Relaxed structures from a DFT study of the fcc Cu(111) / Mo-terminated A15 Mo3Al(001) junction

They can include metastable forms and reference structures, such as a clean host or a free molecule. Learned potentials proposed many of the starting structures, and made any amorphous part.

The stack (Al16Cu84Mo48), relaxed in r2SCAN under constraints:
148
Lattice="5.0014 0 0 -0.6321 19.7456 0 0 0 32" pbc="T T F"
Cu 2.347 1.556 6.5
Cu 4.848 1.556 6.5
Cu 1.165 3.75 6.5
Cu 3.666 3.75 6.5
Cu -0.016 5.944 6.5
Cu 2.484 5.944 6.5
Cu 1.303 8.138 6.5
Cu 3.803 8.138 6.5
Cu 0.121 10.332 6.5
Cu 2.622 10.332 6.5
Cu 1.44 12.526 6.5
Cu 3.941 12.526 6.5
Cu 0.258 14.72 6.5
Cu 2.759 14.72 6.5
Cu 1.577 16.914 6.5
Cu 4.078 16.914 6.5
Cu 0.396 19.108 6.5
Cu 2.897 19.108 6.5
Cu 1.114 0.806 8.57
Cu 3.614 0.806 8.57
Cu -0.068 3 8.57
Cu 2.433 3 8.57
Cu 1.251 5.194 8.57
Cu 3.752 5.194 8.57
Cu 0.069 7.388 8.57
Cu 2.57 7.388 8.57
Cu 1.388 9.582 8.57
Cu 3.889 9.582 8.57
Cu 0.207 11.776 8.57
Cu 2.707 11.776 8.57
Cu 1.526 13.97 8.57
Cu 4.027 13.97 8.57
Cu 0.344 16.164 8.57
Cu 2.845 16.164 8.57
Cu 1.663 18.358 8.57
Cu 4.164 18.358 8.57
Cu 2.445 0.077 10.635
Cu 1.257 2.255 10.63
Cu 3.751 2.261 10.633
Cu 0.042 4.431 10.613
Cu 2.544 4.437 10.598
Cu 1.333 6.635 10.597
Cu 3.831 6.631 10.589
Cu 0.125 8.81 10.626
Cu 2.617 8.822 10.626
Cu 3.912 10.998 10.618
Cu 0.242 13.199 10.64
Cu 4.079 15.408 10.636
Cu 0.479 17.628 10.642
Cu 4.932 0.069 10.659
Cu 1.416 11.02 10.66
Cu 2.727 13.221 10.654
Cu 1.599 15.435 10.661
Cu 2.962 17.632 10.66
Cu 0.073 5.892 12.615
Cu 2.574 5.892 12.631
Cu 0.33 14.648 12.638
Cu 4.303 16.865 12.649
Cu 0.07 1.608 12.694
Cu 2.578 1.6 12.738
Cu 1.361 3.769 12.688
Cu 3.787 3.771 12.71
Cu 1.362 8.01 12.731
Cu 3.792 8.008 12.682
Cu 0.079 10.173 12.69
Cu 2.57 10.177 12.749
Cu 3.908 12.361 12.66
Cu 0.661 19.143 12.69
Cu 1.448 12.426 12.827
Cu 2.799 14.586 12.817
Cu 1.828 16.929 12.827
Cu 3.115 19.111 12.795
Cu 0.104 3.335 14.62
Cu 0.008 8.489 14.625
Cu -0.171 13.365 14.592
Cu -0.405 18.224 14.602
Cu 1.386 0.91 14.75
Cu 1.29 5.894 14.724
Cu 3.831 5.933 14.725
Cu 3.929 0.939 14.76
Cu 1.169 10.878 14.767
Cu 3.714 10.923 14.753
Cu 0.941 15.762 14.752
Cu 3.487 15.843 14.756
Mo 2.61 3.431 15.558
Mo 2.499 8.398 15.559
Mo 2.327 13.335 15.566
Mo 2.104 18.247 15.565
Al 2.554 5.915 16.831
Al 2.68 0.975 16.855
Mo 0.164 2.191 16.919
Mo 0.072 4.688 16.884
Mo 0.032 7.145 16.885
Mo -0.069 9.644 16.918
Al 2.415 10.86 16.856
Mo -0.12 12.091 16.906
Mo -0.247 14.57 16.909
Al 2.223 15.791 16.855
Mo -0.303 17.013 16.914
Mo -0.421 19.493 16.912
Mo 2.62 3.446 17.997
Mo 2.48 8.387 17.997
Mo 2.316 13.327 18.009
Mo 2.141 18.256 18.009
Mo 1.45 0.984 19.312
Mo 3.945 0.979 19.309
Al 0.122 3.453 19.324
Mo 1.302 5.92 19.294
Mo 3.798 5.914 19.295
Al -0.025 8.382 19.324
Mo 1.15 10.858 19.309
Mo 3.646 10.852 19.311
Al -0.187 13.323 19.33
Mo 0.981 15.794 19.311
Mo 3.477 15.788 19.31
Al -0.355 18.26 19.332
Mo 2.624 3.45 20.551
Mo 2.473 8.386 20.55
Mo 2.313 13.323 20.554
Mo 2.148 18.259 20.555
Al 2.706 0.982 21.765
Mo 0.171 2.214 21.765
Mo 0.081 4.686 21.765
Al 2.548 5.918 21.765
Mo 0.013 7.151 21.765
Mo -0.077 9.622 21.765
Al 2.39 10.855 21.765
Mo -0.145 12.087 21.765
Mo -0.235 14.559 21.765
Al 2.232 15.791 21.765
Mo -0.303 17.023 21.765
Mo -0.393 19.495 21.765
Mo 2.627 3.45 23
Mo 2.469 8.386 23
Mo 2.311 13.323 23
Mo 2.153 18.259 23
Mo 1.455 0.987 24.232
Mo 3.957 0.976 24.232
Al 0.126 3.45 24.232
Mo 1.297 5.924 24.232
Mo 3.799 5.913 24.232
Al -0.032 8.386 24.232
Mo 3.641 10.849 24.232
Mo 1.139 10.86 24.232
Al -0.19 13.323 24.232
Mo 0.981 15.797 24.232
Mo 3.483 15.785 24.232
Al -0.348 18.259 24.232

The stack (Al16Cu84Mo48), relaxed in r2SCAN under constraints:
148
Lattice="5.0014 0 0 -0.6321 19.7456 0 0 0 32" pbc="T T F"
Cu 2.347 1.556 6.5
Cu 4.848 1.556 6.5
Cu 1.165 3.75 6.5
Cu 3.666 3.75 6.5
Cu -0.016 5.944 6.5
Cu 2.484 5.944 6.5
Cu 1.303 8.138 6.5
Cu 3.803 8.138 6.5
Cu 0.121 10.332 6.5
Cu 2.622 10.332 6.5
Cu 1.44 12.526 6.5
Cu 3.941 12.526 6.5
Cu 0.258 14.72 6.5
Cu 2.759 14.72 6.5
Cu 1.577 16.914 6.5
Cu 4.078 16.914 6.5
Cu 0.396 19.108 6.5
Cu 2.897 19.108 6.5
Cu 1.114 0.806 8.57
Cu 3.614 0.806 8.57
Cu -0.068 3 8.57
Cu 2.433 3 8.57
Cu 1.251 5.194 8.57
Cu 3.752 5.194 8.57
Cu 0.069 7.388 8.57
Cu 2.57 7.388 8.57
Cu 1.388 9.582 8.57
Cu 3.889 9.582 8.57
Cu 0.207 11.776 8.57
Cu 2.707 11.776 8.57
Cu 1.526 13.97 8.57
Cu 4.027 13.97 8.57
Cu 0.344 16.164 8.57
Cu 2.845 16.164 8.57
Cu 1.663 18.358 8.57
Cu 4.164 18.358 8.57
Cu 2.441 0.067 10.628
Cu 1.241 2.249 10.613
Cu 3.737 2.252 10.612
Cu 0.026 4.428 10.602
Cu 2.526 4.438 10.591
Cu 1.313 6.634 10.613
Cu 3.813 6.627 10.6
Cu 0.112 8.807 10.636
Cu 2.601 8.822 10.644
Cu 3.905 10.997 10.618
Cu 0.264 13.212 10.641
Cu 1.637 15.443 10.646
Cu 4.114 15.419 10.646
Cu 0.495 17.628 10.646
Cu 4.933 0.064 10.654
Cu 1.412 11.026 10.672
Cu 2.745 13.229 10.654
Cu 2.982 17.633 10.659
Cu 0.03 5.837 12.635
Cu 2.53 5.856 12.65
Cu 3.968 12.382 12.636
Cu 0.428 14.695 12.637
Cu 0.035 1.609 12.678
Cu 2.54 1.581 12.696
Cu 1.328 3.73 12.666
Cu 3.744 3.731 12.669
Cu 3.764 7.982 12.697
Cu 0.068 10.186 12.685
Cu 4.334 16.901 12.675
Cu 0.653 19.155 12.707
Cu 1.323 7.991 12.771
Cu 2.552 10.171 12.784
Cu 1.503 12.471 12.838
Cu 2.893 14.619 12.814
Cu 1.854 16.946 12.809
Cu 3.101 19.141 12.782
Cu 0.04 3.54 14.615
Cu -0.067 8.644 14.626
Cu -0.282 13.509 14.577
Cu -0.496 18.353 14.615
Cu 1.313 1.058 14.743
Cu 1.221 6.107 14.735
Cu 3.763 6.144 14.731
Cu 3.855 1.085 14.75
Cu 1.076 11.016 14.767
Cu 3.622 11.076 14.752
Cu 0.826 15.924 14.752
Cu 3.373 15.985 14.763
Mo 2.541 3.602 15.558
Mo 2.423 8.568 15.561
Mo 2.218 13.491 15.567
Mo 2.015 18.402 15.564
Al 2.6 1.138 16.848
Al 2.478 6.079 16.836
Mo 0.083 2.356 16.905
Mo -0.007 4.855 16.883
Mo -0.048 7.311 16.896
Mo -0.157 9.806 16.921
Al 2.325 11.023 16.857
Mo -0.211 12.251 16.903
Mo -0.342 14.727 16.906
Al 2.123 15.95 16.858
Mo -0.398 17.169 16.922
Mo -0.505 19.654 16.909
Mo 2.54 3.609 17.994
Mo 2.395 8.551 18.001
Mo 2.224 13.487 18.01
Mo 2.052 18.417 18.007
Mo 1.365 1.146 19.307
Mo 3.86 1.141 19.305
Al 0.039 3.614 19.32
Mo 1.219 6.082 19.297
Mo 3.715 6.076 19.298
Al -0.111 8.545 19.329
Mo 1.062 11.021 19.31
Mo 3.558 11.014 19.312
Al -0.277 13.485 19.329
Mo 3.386 15.949 19.311
Mo 0.89 15.956 19.313
Al -0.443 18.423 19.333
Mo 2.54 3.612 20.55
Mo 2.387 8.548 20.552
Mo 2.224 13.485 20.554
Mo 2.061 18.421 20.554
Al 2.619 1.144 21.765
Mo 0.084 2.376 21.765
Mo -0.005 4.848 21.765
Al 2.461 6.08 21.765
Mo -0.074 7.312 21.765
Mo -0.163 9.784 21.765
Al 2.303 11.016 21.765
Mo -0.232 12.249 21.765
Mo -0.321 14.72 21.765
Al 2.145 15.953 21.765
Mo -0.39 17.185 21.765
Mo -0.479 19.657 21.765
Mo 2.54 3.612 23
Mo 2.382 8.548 23
Mo 2.224 13.485 23
Mo 2.066 18.421 23
Mo 1.368 1.149 24.232
Mo 3.87 1.138 24.232
Al 0.04 3.612 24.232
Mo 1.21 6.086 24.232
Mo 3.712 6.074 24.232
Al -0.119 8.548 24.232
Mo 1.052 11.022 24.232
Mo 3.554 11.011 24.232
Al -0.277 13.485 24.232
Mo 3.396 15.947 24.232
Mo 0.894 15.958 24.232
Al -0.435 18.421 24.232

The stack (Al16Cu86Mo48), relaxed in r2SCAN under constraints:
150
Lattice="5.0014 0 0 -0.6321 19.7456 0 0 0 32" pbc="T T F"
Cu 2.347 1.556 6.5
Cu 4.848 1.556 6.5
Cu 1.165 3.75 6.5
Cu 3.666 3.75 6.5
Cu -0.016 5.944 6.5
Cu 2.484 5.944 6.5
Cu 1.303 8.138 6.5
Cu 3.803 8.138 6.5
Cu 0.121 10.332 6.5
Cu 2.622 10.332 6.5
Cu 1.44 12.526 6.5
Cu 3.941 12.526 6.5
Cu 0.258 14.72 6.5
Cu 2.759 14.72 6.5
Cu 1.577 16.914 6.5
Cu 4.078 16.914 6.5
Cu 0.396 19.108 6.5
Cu 2.897 19.108 6.5
Cu 1.114 0.806 8.57
Cu 3.614 0.806 8.57
Cu -0.068 3 8.57
Cu 2.433 3 8.57
Cu 1.251 5.194 8.57
Cu 3.752 5.194 8.57
Cu 0.069 7.388 8.57
Cu 2.57 7.388 8.57
Cu 1.388 9.582 8.57
Cu 3.889 9.582 8.57
Cu 0.207 11.776 8.57
Cu 2.707 11.776 8.57
Cu 1.526 13.97 8.57
Cu 4.027 13.97 8.57
Cu 0.344 16.164 8.57
Cu 2.845 16.164 8.57
Cu 1.663 18.358 8.57
Cu 4.164 18.358 8.57
Cu 2.354 0.033 10.579
Cu 4.859 0.022 10.584
Cu 1.183 2.273 10.573
Cu 3.681 2.252 10.557
Cu 0.04 4.474 10.6
Cu 2.523 4.477 10.607
Cu 3.848 6.654 10.638
Cu 0.418 17.576 10.629
Cu 2.908 17.575 10.631
Cu 1.358 6.678 10.659
Cu 0.185 8.846 10.674
Cu 2.667 8.848 10.687
Cu 1.501 11.039 10.674
Cu 3.995 11.028 10.674
Cu 0.316 13.217 10.677
Cu 2.803 13.217 10.679
Cu 1.612 15.4 10.659
Cu 4.113 15.389 10.661
Cu 4.931 1.474 12.535
Cu 2.418 1.491 12.55
Cu 3.816 3.672 12.561
Cu 0.493 19.038 12.645
Cu 2.942 19.032 12.64
Cu 1.324 3.735 12.672
Cu 0.142 5.886 12.678
Cu 2.604 5.869 12.745
Cu 3.966 8.044 12.706
Cu 4.086 12.492 12.746
Cu 4.156 16.866 12.703
Cu 0.304 10.298 12.755
Cu 2.765 10.279 12.808
Cu 0.397 14.703 12.784
Cu 2.843 14.709 12.78
Cu 1.65 16.891 12.775
Cu 1.476 8.112 12.913
Cu 1.591 12.526 12.854
Cu 1.172 0.803 14.594
Cu 3.688 0.806 14.562
Cu 0.145 2.831 14.565
Cu 2.682 2.852 14.588
Cu 4.015 4.922 14.614
Cu 4.215 18.462 14.628
Cu 4.156 9.352 14.694
Cu 4.107 14.01 14.711
Cu 0.371 7.036 14.867
Cu 2.896 7.093 14.861
Cu 0.35 11.687 14.855
Cu 2.897 11.694 14.861
Cu 0.361 16.299 14.85
Cu 2.879 16.329 14.854
Mo 1.53 4.693 15.707
Mo 1.652 9.329 15.695
Mo 1.601 14.05 15.688
Mo 1.693 18.683 15.702
Al 1.944 1.812 16.811
Mo 4.531 0.513 16.972
Mo 4.358 3.115 16.983
Al 1.719 6.902 17.04
Al 1.625 11.691 16.999
Al 1.534 16.476 17.036
Mo 4.243 5.618 17.065
Mo 4.202 8.06 17.07
Mo 4.141 10.485 17.056
Mo 4.114 12.894 17.065
Mo 4.053 15.321 17.064
Mo 4.007 17.759 17.07
Mo 1.803 4.335 18.117
Mo 1.448 19.041 18.115
Mo 1.678 9.276 18.169
Mo 1.576 14.105 18.167
Mo 0.702 1.826 19.37
Mo 3.184 1.807 19.368
Al 4.339 4.286 19.448
Al 3.915 19.095 19.447
Mo 0.5 6.772 19.467
Mo 2.998 6.772 19.462
Al 4.188 9.236 19.484
Mo 0.378 11.692 19.463
Mo 2.875 11.69 19.462
Al 4.066 14.147 19.484
Mo 0.254 16.609 19.462
Mo 2.752 16.607 19.466
Mo 1.85 4.283 20.676
Mo 1.694 9.225 20.702
Mo 1.558 14.153 20.701
Mo 1.404 19.094 20.676
Mo 4.478 0.584 21.902
Al 1.943 1.816 21.902
Mo 4.41 3.049 21.902
Mo 4.32 5.52 21.902
Al 1.785 6.753 21.902
Mo 4.252 7.985 21.902
Mo 4.162 10.457 21.902
Al 1.627 11.689 21.902
Mo 4.094 12.922 21.902
Mo 4.004 15.393 21.902
Al 1.469 16.626 21.902
Mo 3.936 17.858 21.902
Mo 1.864 4.285 23.137
Mo 1.706 9.221 23.137
Mo 1.548 14.157 23.137
Mo 1.39 19.094 23.137
Mo 0.692 1.822 24.369
Mo 3.194 1.811 24.369
Al 4.365 4.285 24.369
Mo 3.036 6.747 24.369
Mo 0.534 6.758 24.369
Al 4.207 9.221 24.369
Mo 0.376 11.695 24.369
Mo 2.878 11.684 24.369
Al 4.049 14.157 24.369
Mo 0.218 16.631 24.369
Mo 2.72 16.62 24.369
Al 3.891 19.094 24.369

The stack (Al16Cu83Mo48), relaxed in r2SCAN under constraints:
147
Lattice="5.0014 0 0 -0.6321 19.7456 0 0 0 32" pbc="T T F"
Cu 2.347 1.556 6.5
Cu 4.848 1.556 6.5
Cu 1.165 3.75 6.5
Cu 3.666 3.75 6.5
Cu -0.016 5.944 6.5
Cu 2.484 5.944 6.5
Cu 1.303 8.138 6.5
Cu 3.803 8.138 6.5
Cu 0.121 10.332 6.5
Cu 2.622 10.332 6.5
Cu 1.44 12.526 6.5
Cu 3.941 12.526 6.5
Cu 0.258 14.72 6.5
Cu 2.759 14.72 6.5
Cu 1.577 16.914 6.5
Cu 4.078 16.914 6.5
Cu 0.396 19.108 6.5
Cu 2.897 19.108 6.5
Cu 1.114 0.806 8.57
Cu 3.614 0.806 8.57
Cu -0.068 3 8.57
Cu 2.433 3 8.57
Cu 1.251 5.194 8.57
Cu 3.752 5.194 8.57
Cu 0.069 7.388 8.57
Cu 2.57 7.388 8.57
Cu 1.388 9.582 8.57
Cu 3.889 9.582 8.57
Cu 0.207 11.776 8.57
Cu 2.707 11.776 8.57
Cu 1.526 13.97 8.57
Cu 4.027 13.97 8.57
Cu 0.344 16.164 8.57
Cu 2.845 16.164 8.57
Cu 1.663 18.358 8.57
Cu 4.164 18.358 8.57
Cu 2.405 0.072 10.61
Cu 4.911 0.074 10.61
Cu -0.028 4.409 10.6
Cu 2.476 4.42 10.62
Cu 1.28 6.604 10.624
Cu 3.767 6.628 10.634
Cu 0.083 8.809 10.609
Cu 1.474 11.035 10.628
Cu 3.952 11.046 10.642
Cu 0.317 13.236 10.64
Cu 2.84 13.259 10.629
Cu 1.68 15.441 10.633
Cu 4.168 15.446 10.641
Cu 0.474 17.618 10.627
Cu 2.98 17.628 10.61
Cu 1.192 2.207 10.679
Cu 3.693 2.207 10.679
Cu 2.597 8.839 10.661
Cu 1.161 3.627 12.646
Cu 1.26 8.018 12.637
Cu 0.225 10.225 12.602
Cu 1.665 12.536 12.629
Cu 0.544 19.153 12.618
Cu 3.048 19.165 12.631
Cu 3.659 3.613 12.667
Cu -0.084 5.783 12.662
Cu 0.509 14.74 12.659
Cu 1.816 16.979 12.686
Cu 4.249 16.976 12.731
Cu 2.477 5.809 12.76
Cu 3.738 7.985 12.78
Cu 2.759 10.317 12.812
Cu 4.126 12.468 12.781
Cu 3.027 14.777 12.769
Cu 2.42 1.507 12.978
Cu 4.935 1.509 13.026
Cu 0.792 11.444 14.545
Cu 1.027 6.594 14.572
Cu 0.608 16.256 14.574
Cu 2.324 4.127 14.694
Cu 4.857 4.155 14.686
Cu 2.148 8.962 14.723
Cu 4.697 9.038 14.714
Cu 1.912 13.858 14.717
Cu 4.461 13.902 14.729
Cu 1.801 18.712 14.669
Cu 4.332 18.738 14.673
Mo 3.623 1.564 15.519
Mo 3.518 6.552 15.511
Mo 3.294 11.439 15.516
Mo 3.118 16.321 15.507
Mo 1.187 0.351 16.735
Mo 1.086 2.778 16.744
Al 3.57 4.036 16.776
Mo 1.044 5.259 16.839
Al 3.407 8.98 16.812
Al 3.214 13.896 16.816
Mo 0.592 17.614 16.833
Al 3.073 18.836 16.765
Mo 0.929 7.753 16.869
Mo 0.874 10.201 16.86
Mo 0.747 12.676 16.863
Mo 0.694 15.121 16.877
Mo 3.634 1.563 17.949
Mo 3.485 6.503 17.949
Mo 3.147 16.373 17.946
Mo 3.313 11.438 17.959
Al 1.133 1.563 19.219
Mo 2.311 4.028 19.224
Mo 4.81 4.022 19.224
Mo 4.324 18.845 19.22
Mo 1.825 18.852 19.22
Al 0.98 6.494 19.27
Mo 2.151 8.971 19.255
Mo 4.647 8.965 19.256
Al 0.813 11.438 19.275
Mo 1.981 13.911 19.259
Mo 4.478 13.905 19.257
Al 0.651 16.382 19.27
Mo 3.634 1.564 20.478
Mo 3.478 6.497 20.491
Mo 3.315 11.437 20.496
Mo 3.154 16.378 20.491
Mo 1.177 0.329 21.7
Mo 1.087 2.8 21.7
Al 3.553 4.033 21.7
Mo 1.019 5.265 21.7
Mo 0.929 7.737 21.7
Al 3.395 8.969 21.7
Mo 0.861 10.201 21.7
Mo 0.771 12.673 21.7
Al 3.237 13.905 21.7
Mo 0.703 15.138 21.7
Mo 0.613 17.609 21.7
Al 3.079 18.842 21.7
Mo 3.632 1.564 22.934
Mo 3.474 6.501 22.934
Mo 3.316 11.437 22.934
Mo 3.158 16.374 22.934
Al 1.132 1.564 24.167
Mo 2.303 4.038 24.167
Mo 4.804 4.027 24.167
Al 0.974 6.501 24.167
Mo 2.144 8.975 24.167
Mo 4.646 8.963 24.167
Al 0.816 11.437 24.167
Mo 1.986 13.911 24.167
Mo 4.488 13.9 24.167
Al 0.658 16.374 24.167
Mo 1.828 18.847 24.167
Mo 4.33 18.836 24.167

The stack (Al16Cu85Mo48), relaxed in r2SCAN under constraints:
149
Lattice="5.0014 0 0 -0.6321 19.7456 0 0 0 32" pbc="T T F"
Cu 2.347 1.556 6.5
Cu 4.848 1.556 6.5
Cu 1.165 3.75 6.5
Cu 3.666 3.75 6.5
Cu -0.016 5.944 6.5
Cu 2.484 5.944 6.5
Cu 1.303 8.138 6.5
Cu 3.803 8.138 6.5
Cu 0.121 10.332 6.5
Cu 2.622 10.332 6.5
Cu 1.44 12.526 6.5
Cu 3.941 12.526 6.5
Cu 0.258 14.72 6.5
Cu 2.759 14.72 6.5
Cu 1.577 16.914 6.5
Cu 4.078 16.914 6.5
Cu 0.396 19.108 6.5
Cu 2.897 19.108 6.5
Cu 1.114 0.806 8.57
Cu 3.614 0.806 8.57
Cu -0.068 3 8.57
Cu 2.433 3 8.57
Cu 1.251 5.194 8.57
Cu 3.752 5.194 8.57
Cu 0.069 7.388 8.57
Cu 2.57 7.388 8.57
Cu 1.388 9.582 8.57
Cu 3.889 9.582 8.57
Cu 0.207 11.776 8.57
Cu 2.707 11.776 8.57
Cu 1.526 13.97 8.57
Cu 4.027 13.97 8.57
Cu 0.344 16.164 8.57
Cu 2.845 16.164 8.57
Cu 1.663 18.358 8.57
Cu 4.164 18.358 8.57
Cu 2.35 0.047 10.596
Cu 4.876 0.039 10.6
Cu 3.654 2.232 10.559
Cu 1.158 2.276 10.627
Cu 0.023 4.454 10.589
Cu 2.47 4.46 10.618
Cu 3.825 6.631 10.62
Cu 1.351 6.673 10.645
Cu 4.139 15.392 10.648
Cu 0.438 17.608 10.648
Cu 2.927 17.579 10.605
Cu 0.185 8.835 10.653
Cu 2.667 8.843 10.674
Cu 1.52 11.04 10.663
Cu 4.008 11.022 10.662
Cu 0.343 13.218 10.668
Cu 2.828 13.22 10.672
Cu 1.636 15.412 10.653
Cu 3.771 3.687 12.494
Cu 2.357 1.486 12.629
Cu 4.853 1.495 12.595
Cu 0.128 5.868 12.606
Cu 2.95 19.029 12.581
Cu 3.974 8.007 12.661
Cu 0.346 10.27 12.705
Cu 4.147 12.464 12.718
Cu 4.186 16.861 12.664
Cu 2.574 5.807 12.776
Cu 2.812 10.236 12.807
Cu 1.657 12.507 12.849
Cu 0.448 14.696 12.757
Cu 2.892 14.696 12.765
Cu 1.677 16.913 12.764
Cu 0.498 19.107 12.77
Cu 1.249 3.658 12.947
Cu 1.504 8.081 12.896
Cu 3.636 0.618 14.572
Cu 3.176 2.762 14.57
Cu 4.387 4.731 14.562
Cu 4.106 18.364 14.585
Cu 4.341 9.231 14.651
Cu 4.193 13.932 14.672
Cu 0.858 1.763 14.759
Cu 0.618 6.862 14.83
Cu 3.142 6.933 14.827
Cu 0.478 11.584 14.82
Cu 3.027 11.61 14.831
Cu 2.9 16.239 14.81
Cu 0.385 16.255 14.808
Mo 1.692 13.966 15.646
Mo 1.752 4.41 15.681
Mo 1.835 9.2 15.652
Mo 1.435 18.774 15.671
Al 2.185 1.699 16.799
Mo 4.704 0.43 16.927
Mo 4.613 2.994 16.889
Al 1.639 16.44 16.948
Mo 4.431 5.491 17.004
Al 1.909 6.74 16.963
Mo 4.383 7.935 17.009
Mo 4.293 10.378 17.005
Al 1.766 11.587 16.953
Mo 4.248 12.797 17.017
Mo 4.153 15.241 17.01
Mo 4.109 17.682 17.015
Mo 1.997 4.214 18.094
Mo 1.843 9.152 18.111
Mo 1.701 14.025 18.108
Mo 1.562 18.963 18.083
Mo 0.865 1.719 19.328
Mo 3.355 1.71 19.334
Al 4.515 4.178 19.389
Mo 0.672 6.664 19.405
Mo 3.17 6.663 19.406
Al 4.347 9.13 19.427
Mo 0.525 11.592 19.409
Mo 3.022 11.587 19.408
Al 4.201 14.051 19.43
Mo 0.379 16.519 19.4
Mo 2.873 16.509 19.405
Al 4.059 18.995 19.401
Mo 2.017 4.183 20.631
Mo 1.85 9.122 20.647
Mo 1.699 14.055 20.646
Mo 1.553 18.994 20.631
Mo 4.629 0.483 21.849
Al 2.094 1.716 21.849
Mo 4.561 2.948 21.849
Mo 4.471 5.42 21.849
Al 1.936 6.652 21.849
Mo 4.403 7.885 21.849
Mo 4.313 10.356 21.849
Al 1.778 11.589 21.849
Mo 4.245 12.821 21.849
Mo 4.155 15.293 21.849
Al 1.62 16.525 21.849
Mo 4.086 17.758 21.849
Mo 2.015 4.184 23.084
Mo 1.857 9.12 23.084
Mo 1.699 14.057 23.084
Mo 1.541 18.993 23.084
Mo 0.843 1.722 24.316
Mo 3.345 1.71 24.316
Al 4.516 4.184 24.316
Mo 3.187 6.647 24.316
Mo 0.685 6.658 24.316
Al 4.358 9.12 24.316
Mo 0.527 11.594 24.316
Mo 3.029 11.583 24.316
Al 4.2 14.057 24.316
Mo 0.369 16.531 24.316
Mo 2.871 16.519 24.316
Al 4.042 18.993 24.316

The stack (Al16Cu83Mo48), relaxed in r2SCAN under constraints:
147
Lattice="5.0014 0 0 -0.6321 19.7456 0 0 0 32" pbc="T T F"
Cu 2.347 1.556 6.5
Cu 4.848 1.556 6.5
Cu 1.165 3.75 6.5
Cu 3.666 3.75 6.5
Cu -0.016 5.944 6.5
Cu 2.484 5.944 6.5
Cu 1.303 8.138 6.5
Cu 3.803 8.138 6.5
Cu 0.121 10.332 6.5
Cu 2.622 10.332 6.5
Cu 1.44 12.526 6.5
Cu 3.941 12.526 6.5
Cu 0.258 14.72 6.5
Cu 2.759 14.72 6.5
Cu 1.577 16.914 6.5
Cu 4.078 16.914 6.5
Cu 0.396 19.108 6.5
Cu 2.897 19.108 6.5
Cu 1.114 0.806 8.57
Cu 3.614 0.806 8.57
Cu -0.068 3 8.57
Cu 2.433 3 8.57
Cu 1.251 5.194 8.57
Cu 3.752 5.194 8.57
Cu 0.069 7.388 8.57
Cu 2.57 7.388 8.57
Cu 1.388 9.582 8.57
Cu 3.889 9.582 8.57
Cu 0.207 11.776 8.57
Cu 2.707 11.776 8.57
Cu 1.526 13.97 8.57
Cu 4.027 13.97 8.57
Cu 0.344 16.164 8.57
Cu 2.845 16.164 8.57
Cu 1.663 18.358 8.57
Cu 4.164 18.358 8.57
Cu 4.847 0.046 10.588
Cu 2.351 0.065 10.617
Cu 1.154 2.219 10.618
Cu -0.032 4.414 10.631
Cu 1.312 6.626 10.649
Cu 0.165 8.836 10.645
Cu 2.688 8.854 10.642
Cu 1.538 11.045 10.641
Cu 0.337 13.228 10.648
Cu 2.845 13.231 10.624
Cu 1.643 15.415 10.608
Cu 4.138 15.417 10.605
Cu 0.43 17.595 10.596
Cu 2.926 17.605 10.585
Cu 3.639 2.263 10.671
Cu 2.489 4.448 10.686
Cu 3.804 6.637 10.669
Cu 4.025 11.049 10.652
Cu 1.185 3.587 12.638
Cu 1.493 8.113 12.644
Cu 0.425 19.007 12.619
Cu 2.925 19.024 12.638
Cu 4.811 1.404 12.66
Cu 0.02 5.747 12.686
Cu 0.367 10.32 12.669
Cu 1.681 12.572 12.704
Cu 2.927 14.748 12.682
Cu 0.423 14.775 12.665
Cu 1.721 16.898 12.663
Cu 4.136 16.898 12.653
Cu 2.374 1.419 12.818
Cu 2.548 5.883 12.831
Cu 3.955 8.019 12.797
Cu 2.888 10.358 12.788
Cu 4.124 12.563 12.763
Cu 3.672 3.607 13.01
Cu 0.857 2.119 14.603
Cu 0.598 7.026 14.563
Cu 0.5 11.8 14.602
Cu 0.417 16.72 14.601
Cu 1.863 4.523 14.736
Cu 1.793 9.418 14.735
Cu 4.34 9.439 14.744
Cu 1.685 14.247 14.728
Cu 4.227 14.271 14.734
Cu 1.595 19.237 14.716
Cu 4.138 19.322 14.711
Mo 3.342 1.978 15.531
Mo 3.083 6.963 15.518
Mo 3.012 11.853 15.541
Mo 2.916 16.787 15.535
Al 3.356 4.47 16.698
Al 3.101 9.393 16.838
Al 2.964 14.33 16.829
Al 2.845 19.274 16.814
Mo 0.954 0.762 16.857
Mo 0.844 3.265 16.903
Mo 0.782 5.696 16.871
Mo 0.64 8.178 16.884
Mo 0.578 10.616 16.906
Mo 0.487 13.1 16.89
Mo 0.447 15.547 16.887
Mo 0.356 18.048 16.863
Mo 3.391 2.016 17.97
Mo 3.205 6.921 17.973
Mo 3.038 11.863 17.984
Mo 2.901 16.802 17.971
Al 0.885 1.996 19.296
Mo 2.055 4.47 19.254
Mo 4.541 4.463 19.266
Al 0.711 6.928 19.296
Mo 1.873 9.401 19.289
Mo 4.37 9.392 19.284
Al 0.543 11.869 19.309
Mo 1.724 14.339 19.282
Mo 4.22 14.335 19.281
Al 0.398 16.809 19.295
Mo 1.579 19.279 19.268
Mo 4.076 19.275 19.268
Mo 3.38 1.999 20.517
Mo 3.213 6.932 20.519
Mo 3.048 11.868 20.527
Mo 2.898 16.807 20.521
Mo 0.915 0.761 21.734
Mo 0.825 3.233 21.734
Al 3.292 4.465 21.734
Mo 0.757 5.698 21.734
Mo 0.667 8.169 21.734
Al 3.134 9.402 21.734
Mo 0.599 10.634 21.734
Mo 0.509 13.106 21.734
Al 2.976 14.338 21.734
Mo 0.441 15.57 21.734
Mo 0.351 18.042 21.734
Al 2.818 19.274 21.734
Mo 3.371 1.997 22.969
Mo 3.213 6.933 22.969
Mo 3.055 11.87 22.969
Mo 2.897 16.806 22.969
Al 0.87 1.997 24.201
Mo 2.041 4.471 24.201
Mo 4.543 4.46 24.201
Al 0.712 6.933 24.201
Mo 1.883 9.407 24.201
Mo 4.385 9.396 24.201
Al 0.554 11.87 24.201
Mo 1.725 14.344 24.201
Mo 4.227 14.332 24.201
Al 0.396 16.806 24.201
Mo 1.567 19.28 24.201
Mo 4.069 19.269 24.201
